Relaxed surfaces of MgCuZn (Imma)

Miller indices refer to the conventional cell with roughly a = 5.1 Å, b = 5.0 Å, c = 7.1 Å. A slab's termination, or an adsorbate's site, needn't be the most stable one. Unless it was free, the lattice is the bulk crystal's, which may come from another functional.

A (101) slab with H added as an adsorbate (Cu4HMg4Zn4), relaxed in RPBE with the first 6 atoms held:
13
Lattice="5.1247 0 0 2.5214 4.4615 0 0 0 21.138" pbc="T T F"
Mg 3.858 0.756 6.053
Zn 1.337 2.275 6.338
Mg 3.84 3.736 6.989
Cu 2.583 1.507 8.541
Zn 5.145 1.507 8.541
Cu 6.406 3.738 8.541
Mg 3.813 3.72 10.071
Zn 3.821 0.734 10.668
Mg 1.289 2.247 11.306
Cu 0.056 0.01 12.63
Cu 3.86 2.275 12.63
Zn 2.63 0.039 12.887
H 3.64 3.619 13.666

A (101) slab with H added as an adsorbate (Cu4HMg4Zn4), relaxed in RPBE with the first 6 atoms held:
13
Lattice="5.1247 0 0 2.5214 4.4615 0 0 0 21.138" pbc="T T F"
Mg 3.858 0.756 6.053
Zn 1.337 2.275 6.338
Mg 3.84 3.736 6.989
Cu 2.583 1.507 8.541
Zn 5.145 1.507 8.541
Cu 6.406 3.738 8.541
Mg 3.806 3.716 10.144
Zn 3.816 0.732 10.617
Mg 1.302 2.255 11.314
Cu 0.048 0.008 12.649
Cu 3.854 2.269 12.649
Zn 5.064 4.45 12.896
H 4.08 0.885 13.681

A (101) slab with H added as an adsorbate (Cu4HMg4Zn4), relaxed in RPBE with the first 6 atoms held:
13
Lattice="5.1247 0 0 2.5214 4.4615 0 0 0 21.138" pbc="T T F"
Zn 2.579 0.01 5.791
Cu 0.069 0 6.064
Cu 3.857 2.291 6.064
Mg 1.291 2.248 7.466
Zn 3.854 0.754 8.003
Mg 3.814 3.72 8.541
Cu 6.407 3.709 10.037
Cu 2.587 1.495 10.155
Zn 5.163 1.501 10.18
Mg 3.843 3.705 11.588
Zn 1.345 2.169 12.375
Mg 3.855 0.704 12.613
H 6.388 3.421 13.509

A (101) slab with H added as an adsorbate (Cu4HMg4Zn4), relaxed in RPBE with the first 6 atoms held:
13
Lattice="5.1247 0 0 2.5214 4.4615 0 0 0 21.138" pbc="T T F"
Zn 2.579 0.01 5.791
Cu 0.069 0 6.064
Cu 3.857 2.291 6.064
Mg 1.291 2.248 7.466
Zn 3.854 0.754 8.003
Mg 3.814 3.72 8.541
Cu 2.563 1.505 10.07
Cu 6.394 3.722 10.07
Zn 5.146 1.508 10.186
Mg 3.82 3.724 11.683
Zn 6.351 2.211 12.363
Mg 3.816 0.731 12.628
H 2.501 2.954 13.223

A (101) slab with CO added as an adsorbate (CCu4Mg4OZn4), relaxed in RPBE with the first 6 atoms held:
14
Lattice="5.1247 0 0 2.5214 4.4615 0 0 0 21.138" pbc="T T F"
Mg 3.858 0.756 6.053
Zn 1.337 2.275 6.338
Mg 3.84 3.736 6.989
Cu 2.583 1.507 8.541
Zn 5.145 1.507 8.541
Cu 6.406 3.738 8.541
Mg 3.777 3.729 10.076
Zn 3.868 0.698 10.638
Mg 6.376 2.27 11.311
Cu 3.769 2.327 12.491
Zn 2.471 0.037 12.702
Cu 5.078 0.05 12.788
C 4.988 0.126 14.654
O 4.986 0.163 15.809

A (101) slab with CO added as an adsorbate (CCu4Mg4OZn4), relaxed in RPBE with the first 6 atoms held:
14
Lattice="5.1247 0 0 2.5214 4.4615 0 0 0 21.138" pbc="T T F"
Mg 3.858 0.756 6.053
Zn 1.337 2.275 6.338
Mg 3.84 3.736 6.989
Cu 2.583 1.507 8.541
Zn 5.145 1.507 8.541
Cu 6.406 3.738 8.541
Mg 3.784 3.703 10.096
Zn 3.827 0.738 10.647
Mg 1.31 2.26 11.311
Cu 5.124 0.013 12.727
Cu 3.834 2.224 12.727
Zn 4.996 4.41 12.766
C 4.74 1.271 14.276
O 4.88 1.352 15.433
